Relaxed structures: CdS/Zn0.75Cd0.25S0.5Te0.5 on InP(110)

Each layer is strained to the substrate's lattice, and an alloy is one quasirandom cell.

Bulk Zn0.75Cd0.25S0.5Te0.5, strained in its (110) plane (4 Cd, 8 S, 8 Te and 12 Zn atoms), relaxed in r2SCAN+rVV10:
32
Lattice="8.3226 0 0 0 11.77 0 0 0 8.2106" pbc="T T T"
Zn 4.191 5.934 1.048
Zn 8.124 0.103 1.062
Te 6.291 4.383 1.065
Te 2.039 10.444 1.061
S 6.289 10.395 1.1
Te 2.037 4.489 1.178
Zn 8.291 6.129 1.217
Zn 4.355 11.724 1.221
S 8.276 1.457 2.981
Zn 2.103 2.577 3.009
S 8.268 7.604 3.05
S 4.216 1.359 3.104
Te 4.209 7.531 3.077
Zn 6.377 9.023 3.054
Zn 6.234 2.723 3.158
Zn 1.935 8.885 3.182
Zn 4.189 11.6 4.937
Te 2.025 4.203 5.03
Cd 8.143 5.901 4.962
S 2.147 10.337 5.045
S 6.339 4.074 5.083
Cd 4.37 5.666 5.137
S 6.178 10.302 5.061
Cd 8.303 11.748 5.084
Zn 2.102 9.063 7.02
Zn 6.383 2.87 7.086
Te 4.296 1.271 7.158
Te 4.204 7.53 7.207
Te 8.28 7.568 7.209
Zn 6.22 9.197 7.209
S 8.124 1.319 7.267
Cd 1.914 2.682 7.311

A superlattice of the two layers (40 Cd, 48 S, 16 Te and 24 Zn atoms), relaxed in r2SCAN:
128
Lattice="8.3226 0 0 0 11.77 0 0 0 32.9328" pbc="T T T"
S 6.275 4.267 0.883
S 2.041 10.249 0.929
S 6.254 10.215 0.975
Cd 8.286 11.721 1.04
Cd 4.204 5.752 1.132
Cd 8.288 5.835 1.063
S 2.059 4.387 1.201
Cd 4.161 11.63 1.154
Cd 6.247 2.856 3.02
Cd 2.068 8.727 2.994
S 8.318 1.387 3.125
Cd 6.24 8.728 3.051
S 4.163 1.396 3.164
Cd 2.073 2.839 3.208
S 4.16 7.277 3.163
S 8.311 7.271 3.153
S 6.235 4.316 5.119
S 2.078 10.192 5.102
S 6.235 10.197 5.148
S 2.075 4.34 5.246
Cd 4.163 5.793 5.223
Cd 8.309 5.79 5.22
Cd 4.157 11.659 5.217
Cd 8.317 11.652 5.179
S 8.312 1.365 7.244
Cd 6.238 2.841 7.196
Cd 2.073 8.739 7.194
Cd 6.239 8.748 7.24
S 4.16 1.37 7.278
Cd 2.072 2.823 7.277
S 4.16 7.285 7.268
S 8.314 7.277 7.277
S 2.072 4.333 9.316
S 6.241 4.318 9.272
Cd 4.161 5.783 9.318
S 2.074 10.212 9.273
S 6.238 10.201 9.334
Cd 8.312 11.67 9.326
Cd 8.313 5.798 9.352
Cd 4.16 11.667 9.357
Cd 6.242 2.84 11.337
Cd 2.075 8.726 11.33
S 4.158 1.379 11.426
S 8.319 1.374 11.397
Cd 2.073 2.842 11.361
S 4.156 7.267 11.376
S 8.321 7.258 11.434
Cd 6.24 8.72 11.406
S 2.078 4.33 13.418
S 6.247 4.34 13.393
Cd 4.164 5.794 13.449
S 2.087 10.212 13.391
Cd 8.322 5.806 13.542
S 6.236 10.201 13.478
Cd 8.317 11.646 13.462
Cd 4.167 11.67 13.507
Cd 2.081 2.756 15.417
Cd 6.255 2.864 15.444
S 8.287 1.341 15.543
S 4.212 7.332 15.481
Cd 2.091 8.749 15.474
S 4.212 1.346 15.612
S 8.293 7.338 15.598
Cd 6.251 8.889 15.661
Zn 4.18 6.04 17.403
Zn 4.35 0.127 17.625
Zn 8.18 0.171 17.57
Te 2.067 4.523 17.565
Zn 0.015 6.197 17.631
Te 2.078 10.521 17.626
Te 6.285 4.528 17.691
S 6.286 10.533 17.666
S 8.292 1.547 19.48
Zn 2.113 2.683 19.473
Te 4.21 7.625 19.474
S 8.28 7.702 19.475
S 4.222 1.454 19.578
Zn 6.375 9.132 19.585
Zn 6.243 2.805 19.703
Zn 1.946 8.972 19.727
Cd 8.148 6.008 21.398
Zn 4.188 11.694 21.416
Te 2.03 4.315 21.481
Cd 8.313 0.072 21.582
S 6.346 4.178 21.604
Cd 4.38 5.778 21.553
S 2.153 10.423 21.575
S 6.179 10.399 21.575
Zn 2.108 9.136 23.535
Te 4.29 1.382 23.624
Zn 6.385 2.97 23.595
Te 4.209 7.598 23.672
Te 8.278 7.651 23.666
Zn 6.218 9.279 23.702
S 8.132 1.421 23.76
Cd 1.913 2.807 23.783
Zn 4.187 6.011 25.736
Zn 8.128 0.185 25.756
Te 6.29 4.468 25.787
Te 2.039 10.524 25.779
S 6.28 10.492 25.782
Zn 4.345 0.056 25.882
Te 2.033 4.565 25.904
Zn 8.291 6.216 25.877
S 8.268 1.539 27.675
Zn 2.099 2.647 27.746
S 8.262 7.701 27.703
Zn 6.366 9.117 27.729
S 4.212 1.437 27.78
Te 4.204 7.616 27.768
Zn 6.226 2.808 27.883
Zn 1.932 8.97 27.913
Cd 8.141 5.964 29.571
Zn 4.179 11.674 29.605
S 6.18 10.389 29.734
Cd 8.311 0.084 29.784
S 6.323 4.159 29.813
Te 2.011 4.275 29.772
Cd 4.349 5.747 29.823
S 2.144 10.407 29.791
Te 4.271 1.391 31.779
Te 8.3 7.608 31.819
Zn 2.105 9.14 31.782
Zn 6.211 9.176 31.796
S 8.174 1.469 31.928
Zn 6.376 2.966 31.851
Te 4.175 7.556 31.939
Cd 1.946 2.863 32.142
